Relaxed structures from a DFT study of these cases:
- Al on Ga's site with added H near the interface of amorphous HfO2 on amorphous InGaZnO4
- Al on Ga's site near the interface of amorphous HfO2 on amorphous InGaZnO4

They can include metastable forms and reference structures, such as a clean host or a free molecule. Learned potentials proposed many of the starting structures, and made any amorphous part.

A periodic cell (Ga20HHf40In20O160Zn20, net moment 1 μB), relaxed in HSE06:
261
Lattice="11 0 0 0 11 0 0 0 26.3517" pbc="T T T"
O 7.894 1.082 0.052
O 6.059 8.426 0.108
In 1.711 9.332 0.241
O 4.367 5.753 0.415
O 5.19 0.097 0.466
Ga 0.851 4.359 0.684
O 3.434 8.308 0.655
In 9.564 2.143 0.898
O 10.37 5.622 0.855
Zn 5.238 2.037 0.992
O 0.176 7.987 1.118
O 7.667 9.804 1.513
Zn 6.967 7.514 1.605
O 7.187 5.443 1.68
In 4.835 9.591 1.817
O 0.735 10.304 1.849
In 1.877 1.04 1.909
O 1.836 5.407 1.921
In 9.698 9.548 1.882
O 0.761 2.853 1.956
Zn 7.278 0.615 2.059
O 3.643 2.147 2.172
Ga 9.002 5.529 2.199
In 3.635 6.645 2.175
O 8.77 7.465 2.334
O 6.61 2.434 2.363
Ga 0.64 6.78 2.453
O 9.228 3.682 2.611
O 9.257 0.894 2.666
Zn 2.912 3.797 2.773
O 5.352 7.781 2.787
O 3.198 10.453 2.833
Zn 6.199 4.231 2.897
O 1.971 7.843 3.097
O 4.477 4.906 3.364
O 5.851 10.872 3.385
O 10.454 5.935 3.617
Ga 1.616 9.624 3.572
Zn 4.233 0.963 3.7
Zn 8.15 2.473 3.84
In 0.079 3.846 3.765
O 10.303 9.307 3.943
O 1.214 0.603 4.096
O 1.982 4.006 4.483
In 9.104 7.605 4.529
In 10.19 0.386 4.608
O 7.616 6.025 4.593
In 5.787 7.24 4.777
Ga 6.833 10.404 4.836
O 3.676 6.883 4.899
O 6.759 3.289 5.018
O 7.289 8.682 4.985
O 8.169 0.682 5.238
O 10.184 2.65 5.181
O 3.745 1.72 5.399
In 3.634 4.867 5.368
O 2.025 9.415 5.438
Ga 7.203 4.817 5.918
In 2.034 0.616 6.077
Zn 5.438 2.165 6.073
Ga 2.992 8.018 6.127
O 5.96 0.074 6.332
O 5.543 5.57 6.303
O 9.903 7.508 6.482
O 10.979 10.793 6.536
O 4.749 8.417 6.749
Zn 0.375 8.8 6.76
Ga 10.637 3.045 6.927
Ga 7.741 0.96 7.083
H 2.535 3.568 7.2
O 3.031 4.391 7.329
O 0.024 4.767 7.438
O 8.267 4.896 7.432
O 1.842 7.428 7.41
O 1.152 2.072 7.491
Ga 4.874 10.107 7.465
Ga 9.715 6.085 7.591
O 6.494 2.234 7.711
O 3.127 10.672 7.694
O 9.231 2.136 7.78
Zn 5.454 6.848 7.786
Zn 1.678 5.642 8.144
O 8.425 10.554 8.061
In 10.336 0.327 8.468
O 7.093 7.254 8.73
O 0.566 9.494 8.835
In 7.82 3.429 8.952
O 5.722 10.372 9.047
Zn 1.982 2.148 9.19
Ga 2.358 9.929 9.226
O 4.437 6.247 9.316
O 10.227 6.646 9.347
In 7.529 9.164 9.274
Zn 5.522 1.359 9.418
O 3.918 2.644 9.48
Ga 4.215 4.438 9.851
O 3.63 8.842 9.982
O 2.274 5.392 10.125
Ga 10.872 8.3 10.078
O 6.144 4.453 10.21
O 2.136 0.396 10.277
O 7.176 1.931 10.294
O 10.071 0.906 10.42
O 9.047 3.93 10.595
In 6.341 6.597 10.611
Ga 3.11 7.114 10.568
O 9.255 9.006 10.619
Ga 9.626 5.658 10.801
O 1.426 2.693 10.985
O 1.373 7.904 11.089
O 6.471 8.758 11.114
Ga 4.899 9.809 11.081
O 5.047 0.639 11.278
In 8.273 0.585 11.36
In 3.382 1.765 11.549
Zn 0.62 0.586 11.559
Ga 1.671 4.375 11.644
O 8.196 6.41 11.657
Zn 6.75 3.296 11.768
O 3.671 4.003 11.821
O 10.974 5.15 11.948
O 4.526 6.738 11.885
In 9.781 3.194 12.472
In 8.618 8.431 12.581
O 0.293 9.956 12.598
O 4.224 9.416 12.776
O 7.913 2.123 12.906
Ga 4.478 5.235 12.915
Ga 1.06 8.331 12.98
O 8.137 10.488 13.073
O 10.827 1.606 13.208
O 6.177 4.514 13.218
O 2.72 1.049 13.354
O 10.414 7.464 13.378
O 2.02 6.711 13.457
Zn 5.541 8.292 13.492
O 1.393 3.957 13.555
Zn 7.768 5.79 13.736
O 7.23 7.628 13.84
O 9.425 4.577 14.006
Zn 10.295 10.755 13.976
Hf 0.251 5.708 14.128
Zn 3.294 10.319 14.165
Hf 1.479 2.148 14.462
Hf 7.459 0.957 14.675
O 4.22 5.473 14.721
O 1.858 8.863 14.752
O 5.693 2.26 15.117
Hf 2.989 7.143 15.276
O 4.726 8.189 15.32
Hf 5.676 4.235 15.425
O 9.015 10.906 15.436
O 0.716 0.34 15.525
O 8.487 2.368 15.725
O 7.357 5.193 15.674
O 6.114 10.822 15.731
O 1.653 5.662 15.832
O 2.921 2.624 15.858
O 0.154 2.835 15.909
O 10.216 6.018 15.903
O 3.385 10.723 16.068
Hf 9.196 4.286 16.206
Hf 4.538 1.26 16.546
Hf 10.067 1.192 16.593
Hf 1.319 9.741 16.723
Hf 5.839 9.033 16.783
O 7.518 8.056 16.943
O 2.404 7.86 17.139
O 10.811 8.267 17.134
O 5.405 4.309 17.361
Hf 0.599 6.416 17.446
Hf 1.784 3.368 17.475
O 10.887 4.341 17.658
O 10.502 10.614 17.818
O 5.096 7.414 17.92
O 5.862 1.48 18.049
O 8.315 4.634 17.969
Hf 9.049 8.767 18.14
Hf 6.751 6.115 18.179
O 9.349 1.985 18.305
O 3.484 2.296 18.269
O 2.272 10.266 18.352
O 5.113 9.929 18.519
O 1.045 1.967 18.608
O 2.107 5.162 18.551
O 7.971 10.411 18.566
Hf 3.549 8.511 19.022
Hf 5.225 3.222 19.166
O 8.133 7.202 19.21
Hf 9.831 3.779 19.31
O 10.593 6.146 19.32
Hf 9.68 0.412 19.646
Hf 2.564 0.849 19.681
O 5.848 5.303 19.721
O 1.672 7.784 19.69
Hf 6.32 0.258 19.752
O 9.992 8.993 19.965
O 6.846 2.516 20.176
O 4.564 1.281 20.371
Hf 1.381 5.781 20.371
O 8.642 4.78 20.542
O 0.537 0.184 20.606
O 3.004 9.934 20.613
O 0.43 4.04 20.71
O 4.263 7.605 20.662
O 9.719 2.197 20.751
O 4.177 3.838 20.797
O 8.111 0.181 20.922
Hf 9.261 6.688 20.918
Hf 0.804 9.137 21.036
O 2.278 2.011 21.372
O 5.994 9.93 21.438
Hf 4.67 5.731 21.602
Hf 7.52 3.567 21.744
O 0.165 7.04 21.741
Hf 0.39 2.244 21.871
O 7.925 7.84 21.865
O 2.545 5.939 21.981
Hf 4.127 2.339 22.322
O 6.51 5.227 22.292
Hf 4.191 9.235 22.253
Hf 7.906 9.79 22.39
O 2.085 8.698 22.597
O 10.078 9.569 22.567
O 4.042 0.235 22.839
O 6.159 2.442 22.882
O 8.951 5.649 22.852
O 5.092 7.399 23.084
O 8.712 2.907 23.238
O 4.146 4.296 23.21
O 0.607 0.829 23.448
Hf 1.537 6.975 23.444
O 0.402 3.402 23.517
Hf 7.248 6.745 23.558
O 8.512 0.13 24.006
O 7.242 8.785 24.105
O 3.251 2.117 24.29
Hf 9.686 4.432 24.332
Hf 10.396 10.43 24.37
O 3.974 9.28 24.491
O 6.12 0.334 24.578
Hf 7.317 2.009 24.57
O 0.097 6.034 24.583
O 2.96 6.362 24.686
Hf 4.123 0.248 24.867
O 5.893 5.866 24.883
O 0.62 8.645 24.885
Hf 1.2 2.072 24.995
Hf 3.992 4.381 25.172
O 8.494 6.379 25.239
Hf 4.588 7.443 25.312
O 8.216 3.639 25.565
O 5.549 3.101 25.739
Hf 10.155 7.296 25.84
Hf 7.276 10.041 25.782
O 10.8 0.813 25.913
O 10.72 3.343 25.915
O 9.301 9.26 25.872
O 2.244 3.712 25.985
O 2.376 0.382 26.111
Zn 6.835 4.833 26.236

A periodic cell (Ga20Hf40In20O160Zn20), relaxed in r2SCAN:
260
Lattice="11 0 0 0 11 0 0 0 26.3517" pbc="T T T"
O 7.855 1.108 0.047
O 6.02 8.365 0.144
In 1.721 9.297 0.242
O 5.21 0 0.409
Ga 0.768 4.315 0.723
O 4.196 5.354 0.744
O 3.421 8.206 0.69
Zn 5.404 1.918 0.937
In 9.569 2.094 0.931
O 10.347 5.616 0.889
O 0.178 7.971 1.107
O 7.604 9.813 1.525
Zn 6.931 7.439 1.611
O 7.118 5.379 1.752
In 4.859 9.547 1.845
In 1.91 1.023 1.904
O 0.667 2.728 1.9
Zn 3.469 3.941 1.875
In 9.676 9.557 1.868
O 0.759 10.281 1.855
O 3.708 2.086 2.052
Zn 7.323 0.601 2.186
O 1.697 5.216 2.175
Ga 8.945 5.503 2.27
O 8.746 7.458 2.283
O 6.631 2.401 2.382
In 3.555 6.61 2.444
Ga 0.558 6.755 2.451
O 9.3 0.78 2.641
O 9.247 3.652 2.576
O 5.327 7.716 2.844
O 3.225 10.447 2.84
Zn 6.197 4.157 3.074
O 1.906 7.806 3.123
O 5.835 10.859 3.388
O 4.373 4.661 3.511
O 10.393 5.927 3.643
Ga 1.619 9.622 3.572
Zn 4.276 1.04 3.673
In 0.209 3.838 3.677
Zn 8.299 2.527 3.946
O 10.325 9.283 3.923
O 1.264 0.628 4.089
O 7.657 5.994 4.523
In 9.109 7.608 4.542
In 10.216 0.371 4.603
In 5.76 7.17 4.829
O 3.589 6.65 4.895
Ga 6.8 10.378 4.864
O 6.818 3.316 4.995
O 7.275 8.655 5.002
O 10.129 2.62 5.059
O 8.159 0.654 5.22
O 3.744 1.98 5.316
O 1.437 3.932 5.327
O 2.101 9.402 5.401
In 3.468 4.514 5.472
Ga 7.272 4.845 5.921
Zn 5.491 2.143 6.045
In 2.089 0.628 6.057
Ga 2.958 7.904 6.057
O 5.804 0.105 6.219
O 5.63 5.592 6.314
O 9.943 7.531 6.482
O 0.018 10.762 6.48
Ga 0.034 3.223 6.637
O 4.733 8.397 6.627
Zn 0.404 8.825 6.804
Ga 7.923 1.084 7.053
O 8.332 4.973 7.413
O 1.83 7.444 7.409
Ga 4.866 10.08 7.408
O 1.121 1.945 7.545
O 6.567 2.248 7.644
O 9.348 2.254 7.638
O 3.316 4.49 7.578
O 0.063 4.778 7.647
Ga 9.791 6.13 7.625
Zn 5.559 6.933 7.721
O 3.152 10.706 7.667
Zn 1.783 5.615 8.107
O 8.524 10.669 8.069
In 10.482 0.532 8.403
O 7.195 7.328 8.659
O 0.602 9.593 8.834
In 7.961 3.449 8.872
O 5.76 10.394 8.96
Zn 2.109 2.311 9.129
Ga 4.291 4.521 9.219
In 7.585 9.244 9.219
Ga 2.396 10.004 9.235
O 4.535 6.432 9.263
Zn 5.585 1.371 9.383
O 10.219 6.776 9.366
O 4.024 2.669 9.527
O 6.172 4.487 9.967
O 3.664 8.901 9.972
O 2.412 5.424 10.121
Ga 10.894 8.421 10.092
O 7.257 1.952 10.215
O 2.217 0.482 10.262
O 10.155 1.014 10.394
In 6.364 6.615 10.523
Ga 3.167 7.145 10.533
O 9.007 4.013 10.626
O 9.269 9.145 10.62
Ga 9.659 5.732 10.792
O 1.419 2.76 10.921
O 1.402 7.944 11.065
O 6.51 8.796 11.071
Ga 4.932 9.838 11.086
In 8.374 0.638 11.324
O 5.125 0.658 11.262
Zn 0.708 0.66 11.535
In 3.465 1.843 11.546
Zn 6.842 3.38 11.627
Ga 1.742 4.416 11.624
O 8.199 6.471 11.622
O 0.026 5.217 11.904
O 4.577 6.766 11.874
O 3.537 3.919 12.129
In 9.877 3.24 12.443
In 8.564 8.471 12.543
O 0.335 9.997 12.551
O 4.224 9.423 12.764
O 7.955 2.174 12.853
Ga 4.511 5.23 12.858
Ga 1.073 8.355 12.947
O 8.113 10.532 13.022
O 6.229 4.53 13.123
O 10.821 1.586 13.191
O 2.702 1.043 13.315
O 10.403 7.509 13.335
O 2.024 6.722 13.444
Zn 5.503 8.236 13.454
O 1.221 3.944 13.581
Zn 7.771 5.808 13.683
O 7.211 7.64 13.844
Zn 10.296 10.747 13.927
O 9.408 4.623 13.975
Hf 0.242 5.744 14.108
Zn 3.294 10.335 14.145
Hf 1.474 2.146 14.441
Hf 7.457 0.994 14.6
O 4.279 5.533 14.69
O 1.858 8.874 14.745
O 5.688 2.276 15.055
Hf 2.998 7.142 15.258
O 4.715 8.229 15.309
Hf 5.688 4.255 15.378
O 9.009 10.917 15.376
O 0.708 0.339 15.519
O 8.471 2.386 15.692
O 7.357 5.223 15.655
O 6.129 10.852 15.716
O 2.916 2.643 15.836
O 1.664 5.663 15.832
O 0.141 2.823 15.918
O 10.217 6.042 15.896
O 3.396 10.741 16.054
Hf 9.196 4.3 16.177
Hf 4.545 1.287 16.503
Hf 10.04 1.19 16.562
Hf 1.307 9.745 16.701
Hf 5.833 9.068 16.755
O 7.508 8.069 16.928
O 2.401 7.865 17.137
O 10.803 8.278 17.136
O 5.397 4.301 17.322
Hf 0.603 6.428 17.44
Hf 1.769 3.374 17.455
O 10.882 4.359 17.645
O 10.469 10.622 17.823
O 8.306 4.654 17.948
O 5.077 7.424 17.903
O 5.851 1.486 18.037
Hf 6.732 6.131 18.141
Hf 9.034 8.771 18.135
O 9.328 2.014 18.277
O 3.47 2.301 18.256
O 2.257 10.276 18.337
O 5.102 9.932 18.526
O 1.028 1.982 18.618
O 2.103 5.161 18.561
O 7.953 10.42 18.565
Hf 3.532 8.514 18.993
Hf 5.21 3.237 19.136
O 8.091 7.21 19.206
Hf 9.809 3.821 19.292
O 10.576 6.138 19.322
Hf 9.64 0.457 19.623
Hf 6.295 0.263 19.74
Hf 2.54 0.863 19.657
O 5.832 5.312 19.702
O 1.652 7.787 19.694
O 9.961 8.897 19.986
O 6.835 2.535 20.157
O 4.545 1.291 20.369
Hf 1.365 5.778 20.377
O 8.616 4.819 20.539
O 0.479 0.176 20.598
O 2.969 9.943 20.613
O 9.677 2.228 20.73
O 0.41 4.045 20.725
O 4.25 7.618 20.656
O 4.138 3.851 20.769
O 8.091 0.176 20.928
Hf 9.235 6.736 20.914
Hf 0.773 9.132 21.039
O 2.242 2.006 21.369
O 5.955 9.94 21.446
Hf 4.65 5.736 21.571
Hf 7.516 3.577 21.726
O 0.144 7.025 21.771
Hf 0.35 2.245 21.865
O 7.864 7.831 21.904
O 2.532 5.949 22
Hf 4.152 9.248 22.229
Hf 4.1 2.354 22.292
O 6.466 5.222 22.32
Hf 7.863 9.793 22.407
O 2.058 8.687 22.609
O 10.038 9.546 22.572
O 3.984 0.255 22.833
O 6.139 2.45 22.855
O 8.9 5.654 22.87
O 5.038 7.392 23.106
O 8.736 2.869 23.189
O 4.118 4.307 23.19
O 0.579 0.817 23.447
O 0.406 3.404 23.517
Hf 1.511 6.961 23.466
Hf 7.187 6.734 23.595
O 8.492 0.12 24.014
O 7.162 8.788 24.132
O 3.237 2.175 24.305
Hf 9.659 4.421 24.301
Hf 10.376 10.404 24.373
O 6.098 0.343 24.538
Hf 7.321 2 24.528
O 3.946 9.3 24.49
O 0.05 6.028 24.592
O 2.93 6.342 24.79
Hf 4.104 0.289 24.852
O 0.592 8.624 24.886
Hf 1.154 2.058 24.999
O 5.751 5.853 25.01
Hf 3.966 4.322 25.148
O 8.412 6.413 25.274
Hf 4.526 7.514 25.286
O 8.135 3.69 25.47
O 5.533 3.05 25.706
Hf 7.216 10.053 25.808
O 10.78 0.784 25.916
O 10.659 3.331 25.896
Hf 10.103 7.284 25.861
O 9.266 9.264 25.897
O 2.366 0.363 26.084
O 2.205 3.685 26.059
Zn 6.774 4.782 26.305
